Relaxed crystal structures

FeCoPt2 (P4/mmm), relaxed in PBE:
{"group": "P4/mmm", "cell": {"a": 3.827, "c": 3.764}, "sites": [["Fe", "1a", 0, 0, 0], ["Co", "1c", 0.5, 0.5, 0], ["Pt", "2e", 0, 0.5, 0.5]]}

FeCoRuSi (F-43m), relaxed in PBE:
{"group": "F-43m", "cell": {"a": 5.781}, "sites": [["Fe", "4a", 0, 0, 0], ["Si", "4b", 0.5, 0.5, 0.5], ["Co", "4c", 0.25, 0.25, 0.25], ["Ru", "4d", 0.75, 0.75, 0.75]]}

FeCoRhAl (F-43m), relaxed in PBE:
{"group": "F-43m", "cell": {"a": 5.881}, "sites": [["Fe", "4a", 0, 0, 0], ["Al", "4b", 0.5, 0.5, 0.5], ["Co", "4c", 0.25, 0.25, 0.25], ["Rh", "4d", 0.75, 0.75, 0.75]]}

MnFeCoRh (F-43m), relaxed in PBE:
{"group": "F-43m", "cell": {"a": 5.91}, "sites": [["Fe", "4a", 0, 0, 0], ["Mn", "4b", 0.5, 0.5, 0.5], ["Co", "4c", 0.25, 0.25, 0.25], ["Rh", "4d", 0.75, 0.75, 0.75]]}

MnFe3Co4 (Im-3m), relaxed in PBE:
{"group": "Im-3m", "cell": {"a": 5.704}, "sites": [["Mn", "2a", 0, 0, 0], ["Fe", "6b", 0, 0.5, 0.5], ["Co", "8c", 0.25, 0.25, 0.25]]}
